Relaxed structures from a DFT study of Hf on Si's site at the triple Shockley stacking fault (5,3) on (0001) in SiC (P63mc); 4H polytype

They can include metastable forms, forms that only their symmetry keeps from distorting, and reference structures, such as a clean host or a free molecule. Many lattices were held, and may come from another functional. Learned potentials proposed many of the starting structures, and made any amorphous part.

A periodic cell with the fault and a point defect at one site (144 C, 1 Hf and 143 Si atoms), relaxed in r2SCAN:
288
Lattice="9.2277 -5.3276 0 0 10.6552 0 -1.538 -0.8879 30.1988" pbc="T T T"
Si 4.614 -2.664 0.009
Si 7.69 -2.664 0.009
Si 0 0 0.009
Si 3.076 0 0.009
Si 6.152 0 0.009
Si 1.538 2.664 0.009
Si 4.614 2.664 0.009
Si 7.69 2.664 0.009
Si 0.001 5.328 0.009
Si 3.077 5.328 0.009
Si 6.152 5.328 0.009
Si 1.538 7.991 0.009
C 4.615 -2.663 1.9
C 7.691 -2.663 1.9
C 0.001 0 1.899
C 3.077 0 1.9
C 6.153 0 1.899
C 1.539 2.664 1.9
C 4.615 2.664 1.9
C 7.691 2.664 1.9
C 0.001 5.328 1.9
C 3.077 5.328 1.899
C 6.153 5.328 1.9
C 1.539 7.992 1.9
Si 6.153 -3.551 2.523
Si 1.539 -0.888 2.522
Si 4.615 -0.888 2.522
Si 7.691 -0.888 2.523
Si 0.001 1.776 2.522
Si 3.077 1.776 2.523
Si 6.153 1.776 2.522
Si 1.539 4.44 2.522
Si 4.615 4.44 2.522
Si 7.691 4.44 2.523
Si 0.001 7.104 2.523
Si 3.077 7.104 2.523
C 6.153 -3.552 4.407
C 1.538 -0.888 4.407
C 4.615 -0.888 4.407
C 7.691 -0.888 4.407
C 0.001 1.775 4.407
C 3.077 1.776 4.407
C 6.153 1.775 4.407
C 1.539 4.44 4.407
C 4.614 4.44 4.407
C 7.691 4.44 4.407
C 0.001 7.103 4.407
C 3.077 7.103 4.407
Si 7.69 -4.44 5.038
Si 3.077 -1.775 5.036
Si 6.153 -1.776 5.038
Si 1.539 0.888 5.037
Si 4.615 0.888 5.037
Si 7.691 0.888 5.038
Si 0.001 3.551 5.036
Si 3.077 3.552 5.037
Si 6.152 3.551 5.036
Si 1.539 6.216 5.038
Si 4.615 6.216 5.038
Si 0.001 8.879 5.038
C 7.689 -4.441 6.929
C 3.076 -1.775 6.925
C 6.152 -1.777 6.929
C 1.538 0.887 6.928
C 4.614 0.887 6.928
C 7.69 0.887 6.929
C 0.002 3.55 6.925
C 3.076 3.551 6.928
C 6.15 3.55 6.925
C 1.538 6.216 6.929
C 4.614 6.216 6.929
C -0.001 8.878 6.929
Si 7.693 -0.891 7.549
Si 7.686 4.437 7.549
Si 3.076 7.107 7.549
Si 6.152 -3.552 7.554
Si 1.538 -0.889 7.551
Si 4.614 -0.889 7.551
Si 0 1.775 7.551
Si 3.076 1.775 7.552
Si 6.152 1.775 7.551
Si 1.538 4.439 7.551
Si 4.614 4.439 7.551
Si 0 7.103 7.554
C 6.152 -3.552 9.441
C 1.537 -0.888 9.436
C 4.615 -0.888 9.436
C 7.697 -0.893 9.432
C 0 1.774 9.436
C 3.076 1.775 9.438
C 6.151 1.774 9.436
C 1.539 4.44 9.436
C 4.612 4.44 9.436
C 7.682 4.435 9.432
C 0 7.103 9.441
C 3.076 7.111 9.432
Si 4.614 -2.661 10.066
Si 7.692 -2.666 10.066
Si -0.01 -0.006 10.052
Si 3.076 -0.001 10.063
Si 6.162 -0.006 10.052
Si 1.538 2.663 10.063
Si 4.614 2.663 10.063
Si 7.687 2.661 10.066
Si 0.003 5.326 10.066
Si 3.076 5.338 10.052
Si 6.149 5.326 10.066
Si 1.538 7.994 10.066
C -0.021 -0.012 11.927
C 6.173 -0.012 11.927
C 3.076 5.352 11.927
C 4.616 -2.657 11.955
C 7.695 -2.669 11.955
C 3.076 0.001 11.954
C 1.539 2.663 11.954
C 4.613 2.663 11.954
C 7.685 2.659 11.955
C 0.007 5.325 11.955
C 6.146 5.325 11.955
C 1.537 7.998 11.955
Si 7.683 -4.445 12.581
Si 3.076 -1.773 12.584
Si 6.16 -1.78 12.581
Si 1.509 0.871 12.552
Si 4.643 0.871 12.552
Si 7.697 0.882 12.581
Si 0.003 3.55 12.584
Si 6.149 3.55 12.584
Si 3.076 3.585 12.552
Si 1.539 6.224 12.58
Si 4.613 6.224 12.581
Si -0.008 8.875 12.581
C 1.376 0.794 14.404
C 4.777 0.794 14.404
C 3.077 3.74 14.404
C 7.66 -4.448 14.473
C 3.076 -1.77 14.475
C 6.175 -1.797 14.473
C 7.72 0.879 14.473
C 0.006 3.549 14.475
C 6.147 3.549 14.475
C 1.531 6.246 14.473
C 4.622 6.246 14.473
C -0.022 8.858 14.473
Si 6.152 -3.551 15.103
Si 1.508 -0.918 15.097
Si 4.644 -0.918 15.097
Si 7.697 -0.891 15.103
Si -0.041 1.765 15.097
Hf 3.076 1.776 15.112
Si 6.194 1.765 15.097
Si 7.684 4.436 15.104
Si 1.527 4.481 15.096
Si 4.626 4.481 15.096
Si 0.001 7.104 15.103
Si 3.077 7.111 15.103
C 6.152 -3.551 16.993
C 1.538 -0.887 16.994
C 4.615 -0.887 16.994
C 7.691 -0.888 16.994
C 0.001 1.776 16.994
C 6.152 1.776 16.994
C 1.539 4.44 16.994
C 4.614 4.44 16.994
C 7.69 4.44 16.994
C 0.001 7.104 16.993
C 3.077 7.104 16.994
C 3.077 1.776 17.206
Si 4.615 -2.665 17.628
Si 7.688 -2.664 17.628
Si 0 0 17.629
Si 6.153 0 17.629
Si 7.692 2.664 17.628
Si 0 5.33 17.628
Si 3.076 5.328 17.629
Si 6.153 5.33 17.628
Si 1.537 7.99 17.628
Si 3.077 -0.018 17.672
Si 1.522 2.673 17.671
Si 4.631 2.674 17.672
C 4.615 -2.666 19.522
C 7.688 -2.663 19.522
C 0.002 0.001 19.524
C 6.15 0.001 19.524
C 7.692 2.665 19.522
C -0.001 5.329 19.522
C 3.076 5.326 19.524
C 6.154 5.329 19.522
C 1.538 7.989 19.522
C 3.076 -0.02 19.555
C 1.521 2.674 19.555
C 4.631 2.674 19.555
Si 6.152 -3.552 20.147
Si 7.689 -0.887 20.148
Si 3.076 1.776 20.148
Si 7.691 4.44 20.148
Si 0 7.103 20.148
Si 3.076 7.103 20.148
Si 1.535 -0.895 20.16
Si 4.618 -0.895 20.159
Si -0.007 1.776 20.16
Si 6.16 1.776 20.159
Si 1.534 4.446 20.159
Si 4.618 4.446 20.159
C 6.151 -3.552 22.035
C 1.534 -0.891 22.042
C 4.617 -0.891 22.042
C 7.69 -0.889 22.035
C -0.004 1.773 22.042
C 3.075 1.775 22.037
C 6.155 1.773 22.042
C 1.537 4.443 22.042
C 4.613 4.444 22.042
C 7.688 4.439 22.035
C 0 7.103 22.035
C 3.075 7.104 22.035
Si 7.687 -4.442 22.664
Si 3.075 -1.776 22.664
Si 6.154 -1.777 22.664
Si 1.537 0.887 22.663
Si 4.614 0.887 22.663
Si 7.691 0.886 22.664
Si 0 3.551 22.664
Si 3.075 3.552 22.663
Si 6.151 3.551 22.664
Si 1.538 6.218 22.664
Si 4.613 6.218 22.664
Si -0.003 8.878 22.664
C 7.688 -4.441 24.549
C 3.076 -1.776 24.549
C 6.153 -1.777 24.549
C 1.537 0.887 24.549
C 4.614 0.887 24.549
C 7.691 0.887 24.549
C 0 3.551 24.549
C 3.075 3.552 24.549
C 6.151 3.551 24.549
C 1.538 6.217 24.549
C 4.613 6.217 24.549
C -0.002 8.878 24.549
Si 4.614 -2.663 25.179
Si 7.69 -2.665 25.179
Si -0.001 -0.001 25.178
Si 3.076 0 25.178
Si 6.152 -0.001 25.178
Si 1.538 2.663 25.178
Si 4.613 2.663 25.178
Si 7.689 2.663 25.179
Si 0.001 5.327 25.179
Si 3.076 5.328 25.178
Si 6.151 5.327 25.179
Si 1.538 7.992 25.179
C 4.614 -2.664 27.07
C 7.69 -2.664 27.07
C 0 0 27.069
C 3.076 0 27.069
C 6.152 0 27.069
C 1.538 2.663 27.069
C 4.614 2.663 27.069
C 7.69 2.663 27.07
C 0 5.327 27.07
C 3.076 5.327 27.069
C 6.151 5.327 27.07
C 1.538 7.991 27.07
Si 7.69 -4.44 27.693
Si 3.076 -1.776 27.693
Si 6.152 -1.776 27.693
Si 1.538 0.888 27.693
Si 4.614 0.888 27.693
Si 7.69 0.887 27.693
Si 0 3.551 27.693
Si 3.076 3.551 27.693
Si 6.152 3.551 27.693
Si 1.538 6.215 27.693
Si 4.614 6.215 27.693
Si 0 8.879 27.693
C 7.69 -4.44 29.577
C 3.076 -1.776 29.577
C 6.153 -1.776 29.577
C 1.538 0.888 29.577
C 4.614 0.888 29.577
C 7.69 0.888 29.577
C 0.001 3.552 29.577
C 3.077 3.552 29.577
C 6.152 3.552 29.577
C 1.539 6.216 29.577
C 4.614 6.216 29.577
C 0 8.879 29.577

A periodic cell with the fault and a point defect at one site (144 C, 1 Hf and 143 Si atoms), relaxed in r2SCAN:
288
Lattice="9.2277 -5.3276 0 0 10.6552 0 -1.538 -0.8879 30.1988" pbc="T T T"
Si 4.614 -2.665 0.012
Si 7.69 -2.665 0.012
Si 0 -0.001 0.012
Si 3.076 -0.001 0.012
Si 6.152 -0.001 0.012
Si 1.538 2.663 0.012
Si 4.614 2.663 0.012
Si 7.69 2.663 0.012
Si 0 5.327 0.012
Si 3.076 5.327 0.012
Si 6.152 5.327 0.012
Si 1.538 7.99 0.012
C 4.614 -2.665 1.903
C 7.69 -2.665 1.902
C 0 -0.001 1.903
C 3.076 -0.001 1.902
C 6.152 -0.001 1.903
C 1.538 2.663 1.902
C 4.614 2.663 1.902
C 7.69 2.663 1.903
C 0 5.327 1.903
C 3.076 5.327 1.903
C 6.152 5.327 1.903
C 1.538 7.99 1.902
Si 6.152 -3.553 2.526
Si 1.538 -0.889 2.525
Si 4.614 -0.889 2.526
Si 7.69 -0.889 2.526
Si 0 1.775 2.525
Si 3.076 1.775 2.526
Si 6.152 1.775 2.526
Si 1.538 4.439 2.526
Si 4.614 4.439 2.526
Si 7.69 4.439 2.526
Si 0 7.103 2.526
Si 3.076 7.103 2.526
C 6.152 -3.553 4.41
C 1.538 -0.889 4.41
C 4.614 -0.889 4.41
C 7.69 -0.889 4.41
C 0 1.775 4.41
C 3.076 1.775 4.41
C 6.152 1.775 4.41
C 1.538 4.438 4.41
C 4.614 4.438 4.41
C 7.69 4.438 4.41
C 0 7.102 4.41
C 3.076 7.102 4.41
Si 7.69 -4.441 5.04
Si 3.076 -1.777 5.041
Si 6.152 -1.777 5.041
Si 1.538 0.886 5.04
Si 4.614 0.887 5.041
Si 7.69 0.887 5.041
Si 0 3.55 5.041
Si 3.076 3.55 5.041
Si 6.152 3.55 5.041
Si 1.538 6.214 5.041
Si 4.614 6.214 5.041
Si 0 8.878 5.04
C 7.69 -4.442 6.93
C 3.076 -1.778 6.932
C 6.152 -1.777 6.931
C 1.537 0.886 6.93
C 4.613 0.886 6.931
C 7.689 0.886 6.931
C 6.151 3.55 6.932
C 0 3.55 6.932
C 3.075 3.55 6.931
C 1.538 6.214 6.931
C 4.613 6.214 6.931
C 0 8.878 6.93
Si 6.152 -3.554 7.553
Si 1.537 -0.889 7.554
Si 4.614 -0.89 7.555
Si 7.689 -0.889 7.555
Si 0 1.774 7.554
Si 3.075 1.774 7.553
Si 6.151 1.774 7.555
Si 1.538 4.438 7.555
Si 4.613 4.438 7.555
Si 7.69 4.438 7.555
Si 0 7.103 7.553
Si 3.076 7.102 7.555
C 6.153 -3.554 9.437
C 1.538 -0.889 9.44
C 4.614 -0.89 9.441
C 7.69 -0.888 9.441
C 0 1.774 9.44
C 3.074 1.774 9.437
C 6.151 1.774 9.441
C 1.538 4.439 9.441
C 4.613 4.438 9.441
C 7.69 4.438 9.44
C 0 7.104 9.437
C 3.077 7.102 9.441
Si 4.617 -2.667 10.063
Si 7.69 -2.665 10.065
Si 0 -0.001 10.066
Si 3.076 -0.001 10.065
Si 6.152 -0.001 10.068
Si 1.538 2.662 10.065
Si 4.61 2.661 10.063
Si 7.69 2.663 10.065
Si 0 5.33 10.063
Si 3.076 5.326 10.069
Si 6.152 5.326 10.065
Si 1.538 7.99 10.065
C 4.622 -2.669 11.947
C 4.607 2.659 11.947
C 0.001 5.336 11.946
C 7.692 -2.664 11.951
C 0.001 -0.001 11.953
C 3.077 -0.002 11.951
C 6.153 -0.001 11.957
C 1.537 2.664 11.951
C 7.689 2.664 11.951
C 3.077 5.327 11.957
C 6.153 5.325 11.951
C 1.54 7.992 11.951
Si 7.691 -4.44 12.578
Si 3.087 -1.782 12.566
Si 6.156 -1.778 12.581
Si 1.539 0.887 12.578
Si 4.612 0.885 12.581
Si 7.69 0.89 12.58
Si 3.074 3.549 12.581
Si 6.143 3.545 12.566
Si 0.001 3.562 12.566
Si 1.539 6.218 12.581
Si 4.617 6.213 12.581
Si 0.001 8.878 12.578
C 3.099 -1.789 14.441
C 6.132 3.539 14.441
C 0.002 3.576 14.441
C 7.692 -4.441 14.469
C 6.16 -1.778 14.47
C 1.538 0.887 14.469
C 4.61 0.883 14.47
C 7.69 0.895 14.47
C 3.071 3.549 14.47
C 1.541 6.222 14.47
C 4.621 6.211 14.47
C 0.002 8.88 14.469
Si 6.157 -3.554 15.1
Si 1.57 -0.905 15.067
Si 4.623 -0.894 15.095
Si 7.692 -0.879 15.095
Si 0.002 1.81 15.067
Si 3.074 1.774 15.1
Si 6.145 1.772 15.095
Si 1.539 4.449 15.095
Si 4.608 4.434 15.095
Si 7.661 4.422 15.066
Si 0.002 7.107 15.1
Si 3.086 7.099 15.095
C 1.705 -0.983 16.918
C 0.002 1.966 16.918
C 7.526 4.344 16.918
C 6.161 -3.556 16.991
C 4.647 -0.898 16.986
C 7.684 -0.855 16.986
C 3.07 1.772 16.991
C 6.129 1.753 16.986
C 4.584 4.43 16.986
C 1.547 4.472 16.986
C 0.002 7.112 16.991
C 3.102 7.081 16.986
Si 4.624 -2.668 17.621
Si 7.684 -2.62 17.614
Hf 0.002 0 17.625
Si 3.12 -0.015 17.614
Si 6.154 0 17.621
Si 7.657 2.635 17.614
Si 1.547 2.708 17.614
Si 4.607 2.659 17.62
Si 0.002 5.337 17.621
Si 3.078 5.328 17.621
Si 6.111 5.312 17.614
Si 1.574 7.963 17.614
C 4.617 -2.665 19.516
C 7.694 -2.66 19.517
C 3.079 -0.004 19.517
C 6.153 0 19.518
C 1.536 2.667 19.517
C 4.613 2.663 19.516
C 7.687 2.665 19.517
C 0.001 5.33 19.516
C 3.077 5.328 19.518
C 6.152 5.323 19.517
C 1.544 7.992 19.517
C 0.001 0 19.713
Si 6.155 -3.553 20.141
Si 4.618 -0.891 20.146
Si 7.692 -0.884 20.146
Si 3.076 1.775 20.141
Si 6.149 1.775 20.146
Si 1.538 4.444 20.146
Si 4.612 4.437 20.146
Si 0.001 7.105 20.141
Si 3.081 7.102 20.146
Si 1.556 -0.898 20.189
Si 0.001 1.795 20.189
Si 7.674 4.43 20.189
C 6.154 -3.554 22.031
C 4.616 -0.891 22.034
C 7.691 -0.885 22.034
C 3.074 1.774 22.031
C 6.149 1.775 22.034
C 1.537 4.442 22.034
C 4.612 4.436 22.034
C 0 7.105 22.031
C 3.079 7.102 22.035
C 1.554 -0.898 22.066
C 0 1.794 22.066
C 7.674 4.43 22.066
Si 7.688 -4.439 22.671
Si 3.086 -1.782 22.676
Si 6.155 -1.777 22.66
Si 1.54 0.888 22.671
Si 4.612 0.885 22.66
Si 7.689 0.89 22.66
Si 6.142 3.546 22.676
Si 0 3.563 22.676
Si 3.073 3.551 22.66
Si 1.539 6.218 22.66
Si 4.616 6.213 22.66
Si 0 8.877 22.671
C 6.153 -1.777 24.547
C 4.612 0.886 24.547
C 7.689 0.889 24.547
C 3.074 3.55 24.547
C 1.538 6.216 24.547
C 4.615 6.214 24.547
C 7.689 -4.44 24.555
C 3.082 -1.78 24.558
C 1.539 0.888 24.555
C 6.146 3.548 24.558
C 0 3.558 24.558
C 0 8.877 24.555
Si 4.618 -2.667 25.183
Si 7.69 -2.663 25.182
Si 0 -0.001 25.182
Si 3.077 -0.002 25.182
Si 6.152 0 25.177
Si 1.537 2.665 25.182
Si 4.61 2.661 25.183
Si 7.688 2.663 25.182
Si 0 5.331 25.183
Si 3.076 5.327 25.177
Si 6.151 5.326 25.182
Si 1.54 7.99 25.183
C 4.616 -2.666 27.073
C 7.69 -2.664 27.073
C 0 -0.001 27.073
C 3.076 -0.001 27.073
C 6.152 -0.001 27.07
C 1.538 2.664 27.073
C 4.612 2.662 27.073
C 7.689 2.663 27.073
C 0 5.329 27.073
C 3.076 5.327 27.07
C 6.151 5.326 27.073
C 1.539 7.99 27.073
Si 7.689 -4.44 27.696
Si 3.077 -1.777 27.695
Si 6.152 -1.776 27.696
Si 1.538 0.887 27.696
Si 4.614 0.887 27.696
Si 7.689 0.888 27.696
Si 0 3.552 27.695
Si 3.075 3.551 27.696
Si 6.151 3.55 27.696
Si 1.538 6.215 27.696
Si 4.614 6.214 27.696
Si 0 8.878 27.696
C 7.69 -4.44 29.58
C 3.076 -1.777 29.58
C 6.152 -1.776 29.58
C 1.538 0.887 29.58
C 4.614 0.887 29.581
C 7.689 0.887 29.58
C 0 3.551 29.58
C 3.076 3.551 29.581
C 6.152 3.551 29.58
C 1.538 6.215 29.58
C 4.614 6.214 29.58
C 0 8.878 29.58

A periodic cell with the fault and a point defect at one site (144 C, 1 Hf and 143 Si atoms), relaxed in r2SCAN:
288
Lattice="9.2277 -5.3276 0 0 10.6552 0 -1.538 -0.8879 30.1988" pbc="T T T"
Si 4.614 -2.664 0.005
Si 7.69 -2.664 0.005
Si 0 0 0.006
Si 3.076 0 0.005
Si 6.152 0 0.005
Si 1.538 2.664 0.005
Si 4.614 2.664 0.005
Si 7.689 2.664 0.005
Si 0 5.328 0.005
Si 3.076 5.328 0.005
Si 6.152 5.327 0.005
Si 1.538 7.991 0.005
C 4.614 -2.664 1.895
C 7.69 -2.664 1.896
C 0 0 1.896
C 3.076 0 1.896
C 6.152 0 1.895
C 1.538 2.664 1.896
C 4.614 2.664 1.896
C 7.689 2.664 1.895
C 0 5.328 1.895
C 3.076 5.328 1.895
C 6.151 5.327 1.895
C 1.538 7.991 1.896
Si 6.152 -3.552 2.519
Si 1.538 -0.888 2.519
Si 4.614 -0.888 2.519
Si 7.69 -0.888 2.518
Si 0 1.776 2.519
Si 3.076 1.776 2.519
Si 6.152 1.775 2.518
Si 1.538 4.44 2.519
Si 4.613 4.44 2.518
Si 7.689 4.439 2.519
Si -0.001 7.104 2.519
Si 3.076 7.104 2.518
C 6.151 -3.554 4.402
C 1.537 -0.888 4.404
C 4.614 -0.889 4.403
C 7.69 -0.888 4.402
C -0.001 1.775 4.403
C 3.075 1.775 4.403
C 6.151 1.774 4.402
C 1.537 4.44 4.403
C 4.612 4.44 4.402
C 7.688 4.438 4.403
C -0.002 7.104 4.402
C 3.076 7.104 4.402
Si 7.689 -4.441 5.033
Si 3.075 -1.777 5.033
Si 6.154 -1.778 5.031
Si 1.537 0.887 5.035
Si 4.613 0.887 5.033
Si 7.689 0.887 5.035
Si 6.148 3.549 5.031
Si -0.001 3.551 5.033
Si 3.075 3.551 5.033
Si 1.537 6.218 5.031
Si 4.613 6.215 5.035
Si -0.001 8.879 5.033
C 7.689 -4.442 6.924
C 3.076 -1.776 6.924
C 6.158 -1.781 6.919
C 1.537 0.887 6.926
C 4.613 0.885 6.924
C 7.689 0.887 6.928
C 6.143 3.547 6.919
C 0 3.551 6.924
C 3.073 3.552 6.924
C 1.537 6.223 6.919
C 4.613 6.215 6.928
C -0.002 8.88 6.924
Si 1.537 -0.889 7.549
Si 4.623 -0.894 7.538
Si -0.001 1.775 7.549
Si 3.075 1.775 7.549
Si 1.537 4.45 7.537
Si 7.679 4.433 7.538
Si 6.153 -3.555 7.551
Si 7.692 -0.89 7.551
Si 6.148 1.773 7.551
Si 4.61 4.437 7.551
Si -0.001 7.106 7.551
Si 3.075 7.106 7.551
C 6.156 -3.557 9.439
C 1.537 -0.888 9.439
C 4.634 -0.901 9.412
C 7.695 -0.89 9.439
C 0 1.774 9.439
C 3.074 1.774 9.439
C 6.146 1.771 9.439
C 4.607 4.437 9.439
C 7.668 4.427 9.412
C 1.537 4.463 9.411
C -0.003 7.109 9.439
C 3.077 7.109 9.439
Si -0.03 -0.018 10.038
Si 3.105 -0.018 10.038
Si 1.537 2.697 10.037
Si 4.621 -2.668 10.066
Si 7.692 -2.666 10.069
Si 6.158 -0.006 10.066
Si 4.61 2.662 10.069
Si 7.681 2.659 10.066
Si 0 5.336 10.066
Si 3.074 5.336 10.066
Si 6.144 5.322 10.066
Si 1.537 7.993 10.069
C -0.164 -0.095 11.889
C 3.239 -0.095 11.889
C 1.538 2.852 11.889
C 4.636 -2.687 11.959
C 7.695 -2.668 11.96
C 6.182 -0.01 11.958
C 7.667 2.642 11.959
C 4.608 2.66 11.96
C 6.121 5.318 11.959
C -0.008 5.357 11.959
C 3.083 5.358 11.958
C 1.538 7.997 11.96
Si 7.648 -4.451 12.582
Si 3.105 -1.807 12.583
Si 6.158 -1.78 12.588
Hf 1.537 0.887 12.594
Si 4.655 0.877 12.582
Si 7.689 0.887 12.59
Si 6.145 3.547 12.588
Si -0.012 3.592 12.582
Si 3.087 3.592 12.582
Si 1.537 6.222 12.588
Si 4.614 6.215 12.59
Si -0.03 8.848 12.582
C 7.69 -4.44 14.48
C 3.076 -1.776 14.48
C 6.152 -1.777 14.479
C 4.614 0.888 14.48
C 7.69 0.887 14.482
C 0 3.551 14.48
C 3.076 3.551 14.48
C 6.152 3.551 14.479
C 1.538 6.216 14.479
C 4.614 6.215 14.482
C 0.001 8.879 14.48
C 1.538 0.888 14.689
Si 6.15 -3.551 15.111
Si 4.614 -0.888 15.109
Si 7.688 -0.888 15.111
Si 6.154 1.777 15.11
Si 1.538 4.44 15.109
Si 4.616 4.44 15.111
Si 7.69 4.439 15.109
Si 0 7.101 15.11
Si 3.076 7.101 15.111
Si 1.538 -0.905 15.153
Si -0.014 1.784 15.153
Si 3.091 1.784 15.153
C 6.151 -3.55 16.999
C 1.539 -0.907 17.031
C 4.614 -0.887 16.998
C 7.688 -0.888 16.999
C -0.016 1.785 17.03
C 3.094 1.786 17.031
C 6.155 1.778 16.999
C 1.539 4.439 16.998
C 4.617 4.44 16.999
C 7.692 4.44 16.998
C 0.002 7.101 16.999
C 3.076 7.101 16.999
Si 4.612 -2.664 17.63
Si 7.681 -2.659 17.645
Si -0.001 -0.001 17.64
Si 3.078 -0.001 17.64
Si 6.152 0.002 17.63
Si 1.539 2.666 17.64
Si 4.625 2.67 17.645
Si 7.693 2.664 17.63
Si -0.001 5.326 17.63
Si 3.078 5.326 17.63
Si 6.154 5.33 17.63
Si 1.538 7.981 17.645
C 4.613 -2.664 19.523
C 7.685 -2.661 19.533
C 0 0 19.529
C 3.077 0 19.529
C 6.152 0.002 19.523
C 1.539 2.664 19.529
C 4.621 2.667 19.533
C 7.692 2.664 19.523
C 0 5.326 19.523
C 3.078 5.326 19.523
C 6.154 5.329 19.523
C 1.539 7.985 19.533
Si 4.615 -0.888 20.149
Si 1.539 4.44 20.149
Si 7.69 4.44 20.149
Si 6.15 -3.551 20.151
Si 1.539 -0.89 20.151
Si 7.689 -0.886 20.151
Si -0.001 1.777 20.151
Si 3.079 1.777 20.151
Si 6.155 1.777 20.151
Si 4.617 4.442 20.151
Si 0 7.101 20.151
Si 3.077 7.101 20.151
C 6.151 -3.552 22.036
C 1.538 -0.889 22.036
C 4.615 -0.888 22.035
C 7.69 -0.887 22.036
C 0 1.776 22.036
C 3.077 1.776 22.036
C 6.153 1.775 22.036
C 1.538 4.44 22.035
C 4.615 4.441 22.036
C 7.689 4.439 22.035
C -0.001 7.102 22.036
C 3.077 7.102 22.036
Si 7.689 -4.44 22.66
Si 3.076 -1.777 22.66
Si 6.152 -1.776 22.661
Si 1.538 0.888 22.66
Si 4.615 0.888 22.66
Si 7.69 0.888 22.662
Si 0 3.552 22.66
Si 3.076 3.552 22.66
Si 6.152 3.552 22.661
Si 1.538 6.215 22.661
Si 4.614 6.215 22.662
Si 0 8.879 22.66
C 7.69 -4.44 24.545
C 3.076 -1.776 24.545
C 6.152 -1.776 24.546
C 1.538 0.888 24.545
C 4.614 0.888 24.545
C 7.69 0.888 24.546
C 0 3.552 24.545
C 3.076 3.552 24.545
C 6.152 3.552 24.546
C 1.538 6.215 24.545
C 4.614 6.215 24.546
C 0 8.879 24.545
Si 4.614 -2.664 25.176
Si 7.69 -2.664 25.175
Si 0 0 25.175
Si 3.076 0 25.175
Si 6.152 0 25.175
Si 1.538 2.664 25.175
Si 4.614 2.664 25.175
Si 7.69 2.664 25.176
Si 0 5.328 25.176
Si 3.076 5.327 25.176
Si 6.152 5.328 25.176
Si 1.538 7.991 25.175
C 4.614 -2.664 27.066
C 7.69 -2.664 27.066
C 0 0 27.066
C 3.076 0 27.066
C 6.152 0 27.066
C 1.538 2.664 27.066
C 4.614 2.664 27.066
C 7.69 2.664 27.066
C 0 5.328 27.066
C 3.076 5.328 27.066
C 6.152 5.328 27.066
C 1.538 7.992 27.066
Si 7.69 -4.44 27.689
Si 3.076 -1.776 27.689
Si 6.152 -1.776 27.689
Si 1.538 0.888 27.689
Si 4.614 0.888 27.689
Si 7.69 0.888 27.689
Si 0 3.552 27.689
Si 3.076 3.552 27.689
Si 6.152 3.552 27.689
Si 1.538 6.216 27.689
Si 4.614 6.216 27.69
Si 0 8.879 27.689
C 7.69 -4.44 29.574
C 3.076 -1.776 29.574
C 6.152 -1.776 29.574
C 1.538 0.888 29.574
C 4.614 0.888 29.573
C 7.69 0.888 29.574
C 0 3.552 29.574
C 3.076 3.552 29.574
C 6.152 3.552 29.574
C 1.538 6.216 29.574
C 4.614 6.215 29.574
C 0 8.879 29.574
